Relaxed structures: Zn(0001) on Al-ended V2AlC(0001) (211 MAX structure)

The metal film is strained to fit the substrate, and the learned potential PET-MAD placed it. DFT then relaxed the substrate's upper half and the film's two nearest planes, with the rest of the film rigid.

The strained film alone (36 Zn atoms), relaxed in r2SCAN+rVV10:
36
Lattice="-7.1999 2.4941 0 -5.7599 -4.9883 0 0 0 32.1221" pbc="T T F"
Zn -6.735 -4.449 19.191
Zn -9.136 -3.612 19.174
Zn -11.53 -2.783 19.174
Zn -4.815 -2.782 19.172
Zn -7.215 -1.953 19.183
Zn -9.615 -1.122 19.173
Zn -2.894 -1.119 19.199
Zn -5.296 -0.29 19.17
Zn -7.697 0.545 19.193
Zn -7.697 -3.337 21.648
Zn -8.177 -0.844 21.646
Zn -1.459 -0.844 21.644
Zn -5.3 -4.168 21.65
Zn -10.1 -2.507 21.685
Zn -3.38 -2.506 21.652
Zn -5.775 -1.674 21.669
Zn -3.86 -0.014 21.652
Zn -6.259 0.818 21.651
Zn -6.731 -4.445 24.025
Zn -9.131 -3.614 24.025
Zn -11.531 -2.783 24.025
Zn -4.811 -2.783 24.025
Zn -7.211 -1.951 24.025
Zn -9.611 -1.12 24.025
Zn -2.891 -1.12 24.025
Zn -5.291 -0.288 24.025
Zn -7.691 0.543 24.025
Zn -5.291 -4.168 26.395
Zn -7.691 -3.337 26.395
Zn -10.091 -2.505 26.395
Zn -3.371 -2.505 26.395
Zn -5.771 -1.674 26.395
Zn -8.171 -0.843 26.395
Zn -1.451 -0.843 26.395
Zn -3.851 -0.011 26.395
Zn -6.251 0.82 26.395

The substrate's slab alone (14 Al, 14 C and 28 V atoms), relaxed in r2SCAN+rVV10:
56
Lattice="-7.1999 2.4941 0 -5.7599 -4.9883 0 0 0 32.1221" pbc="T T F"
V -8.642 -3.323 5.5
V -5.762 -3.323 5.5
V -10.082 -0.829 5.5
V -7.202 -0.829 5.5
V -4.322 -0.829 5.5
V -1.442 -0.829 5.5
V -5.762 1.665 5.5
C -5.762 -4.986 6.545
C -10.082 -2.492 6.545
C -7.202 -2.492 6.545
C -4.322 -2.492 6.545
C -8.642 0.002 6.545
C -5.762 0.002 6.545
C -2.882 0.002 6.545
V -7.202 -4.155 7.695
V -11.522 -1.661 7.695
V -8.642 -1.661 7.695
V -5.762 -1.661 7.695
V -2.882 -1.661 7.695
V -7.202 0.833 7.695
V -4.322 0.833 7.695
Al -8.64 -3.325 9.853
Al -5.76 -3.325 9.853
Al -10.08 -0.831 9.853
Al -7.2 -0.831 9.853
Al -4.32 -0.831 9.853
Al -1.44 -0.831 9.853
Al -5.76 1.663 9.853
V -7.2 -4.157 12.003
V -11.52 -1.663 12.003
V -8.64 -1.663 12.003
V -5.76 -1.663 12.003
V -2.88 -1.663 12.003
V -7.2 0.831 12.003
V -4.32 0.831 12.003
C -10.08 -2.494 13.129
C -7.2 -2.494 13.129
C -4.32 -2.494 13.129
C -8.64 0 13.129
C -5.76 0 13.129
C -2.88 0 13.129
C 0 0 13.129
V -8.64 -3.326 14.257
V -5.76 -3.326 14.257
V -10.08 -0.832 14.257
V -7.2 -0.832 14.257
V -4.32 -0.832 14.257
V -1.44 -0.832 14.257
V -5.76 1.663 14.257
Al -7.199 -4.156 16.409
Al -11.519 -1.662 16.409
Al -8.639 -1.662 16.409
Al -5.759 -1.662 16.409
Al -2.879 -1.662 16.409
Al -7.199 0.833 16.409
Al -4.319 0.833 16.409

The strained film alone (36 Zn atoms), relaxed in r2SCAN+rVV10:
36
Lattice="-7.1999 2.4941 0 -5.7599 -4.9883 0 0 0 32.1221" pbc="T T F"
Zn -6.994 -4.41 18.523
Zn -9.394 -3.578 18.523
Zn -11.794 -2.747 18.523
Zn -5.074 -2.747 18.523
Zn -7.474 -1.915 18.523
Zn -9.874 -1.084 18.523
Zn -3.154 -1.084 18.523
Zn -5.554 -0.253 18.523
Zn -7.954 0.579 18.523
Zn -5.556 -4.133 21.026
Zn -7.957 -3.302 21.026
Zn -10.356 -2.471 21.026
Zn -3.636 -2.471 21.026
Zn -6.037 -1.639 21.026
Zn -8.436 -0.808 21.026
Zn -1.717 -0.808 21.026
Zn -4.116 0.023 21.026
Zn -6.516 0.855 21.026
Zn -6.993 -4.409 23.426
Zn -9.393 -3.578 23.426
Zn -11.793 -2.747 23.426
Zn -5.073 -2.747 23.426
Zn -7.473 -1.915 23.426
Zn -9.873 -1.084 23.426
Zn -3.153 -1.084 23.426
Zn -5.553 -0.252 23.426
Zn -7.953 0.579 23.426
Zn -5.553 -4.132 25.796
Zn -7.952 -3.301 25.796
Zn -10.352 -2.469 25.796
Zn -3.633 -2.469 25.796
Zn -6.033 -1.638 25.796
Zn -8.432 -0.807 25.796
Zn -1.713 -0.807 25.796
Zn -4.113 0.025 25.796
Zn -6.513 0.856 25.796
